Relaxed structures: P4/nmm SnO(001) on Fm-3m GeTe(100)

5 cells of SnO(001) on 4 of GeTe(100), with [2-10] along [011]; the film is strained by −1.0% and −1.0% in the plane and +0.9% along its normal. The learned potential PET-MAD placed the film on the substrate, for up to three pairs of terminations. DFT then relaxed up to 6 Å on each side of the interface, with the rest of the substrate held and the rest of the film rigid, and the same atoms of each slab alone.

The strained slab of P4/nmm SnO(001) alone (50 O and 50 Sn atoms), relaxed in r2SCAN+rVV10:
100
Lattice="8.4071 0 0 0 8.4071 0 0 0 35.84" pbc="T T F"
Sn 5.739 1.122 7.054
Sn 0.694 2.803 7.054
Sn 4.057 4.485 7.055
Sn 7.42 6.166 7.054
Sn 2.376 7.848 7.054
O 4.057 0.282 8.224
O 1.536 1.122 8.224
O 7.42 1.963 8.223
O 4.897 2.803 8.224
O 2.375 3.643 8.224
O 8.261 4.485 8.224
O 5.738 5.327 8.224
O 3.217 6.167 8.224
O 0.695 7.006 8.224
O 6.579 7.847 8.224
Sn 8.261 0.281 9.388
Sn 3.217 1.963 9.39
Sn 6.579 3.644 9.388
Sn 1.536 5.325 9.389
Sn 4.898 7.007 9.389
Sn 5.739 1.119 11.944
Sn 0.695 2.8 11.944
Sn 4.058 4.482 11.944
Sn 7.42 6.163 11.944
Sn 2.376 7.845 11.944
O 4.057 0.277 13.107
O 1.535 1.119 13.108
O 7.42 1.959 13.107
O 4.898 2.8 13.108
O 2.376 3.64 13.107
O 8.261 4.482 13.108
O 5.739 5.322 13.107
O 3.217 6.163 13.108
O 0.694 7.003 13.107
O 6.58 7.845 13.108
Sn 8.262 0.278 14.272
Sn 3.218 1.959 14.272
Sn 6.581 3.641 14.272
Sn 1.536 5.322 14.272
Sn 4.899 7.003 14.272
Sn 5.739 1.119 16.759
Sn 0.695 2.8 16.759
Sn 4.058 4.482 16.759
Sn 7.42 6.163 16.759
Sn 2.376 7.845 16.759
O 4.057 0.277 17.923
O 1.535 1.119 17.924
O 7.42 1.959 17.923
O 4.898 2.8 17.924
O 2.376 3.64 17.923
O 8.261 4.482 17.924
O 5.739 5.322 17.923
O 3.217 6.163 17.924
O 0.694 7.003 17.923
O 6.58 7.845 17.924
Sn 8.262 0.278 19.088
Sn 3.218 1.959 19.088
Sn 6.581 3.641 19.088
Sn 1.536 5.322 19.088
Sn 4.899 7.003 19.088
Sn 5.739 1.119 21.575
Sn 0.695 2.8 21.575
Sn 4.058 4.482 21.575
Sn 7.42 6.163 21.575
Sn 2.376 7.845 21.575
O 4.057 0.277 22.739
O 1.535 1.119 22.74
O 7.42 1.959 22.739
O 4.898 2.8 22.74
O 2.376 3.64 22.739
O 8.261 4.482 22.74
O 5.739 5.322 22.739
O 3.217 6.163 22.74
O 0.694 7.003 22.739
O 6.58 7.845 22.74
Sn 8.262 0.278 23.904
Sn 3.218 1.959 23.904
Sn 6.581 3.641 23.904
Sn 1.536 5.322 23.904
Sn 4.899 7.003 23.904
Sn 5.74 1.125 26.487
Sn 0.696 2.806 26.487
Sn 4.059 4.488 26.487
Sn 7.422 6.169 26.487
Sn 2.377 7.851 26.487
O 4.058 0.284 27.648
O 7.421 1.966 27.648
O 2.377 3.647 27.648
O 5.739 5.329 27.648
O 0.695 7.01 27.648
O 1.537 1.125 27.655
O 4.9 2.807 27.655
O 8.263 4.488 27.655
O 3.218 6.17 27.655
O 6.581 7.851 27.655
Sn 8.263 0.284 28.828
Sn 3.219 1.966 28.828
Sn 6.582 3.647 28.828
Sn 1.538 5.329 28.828
Sn 4.9 7.01 28.828
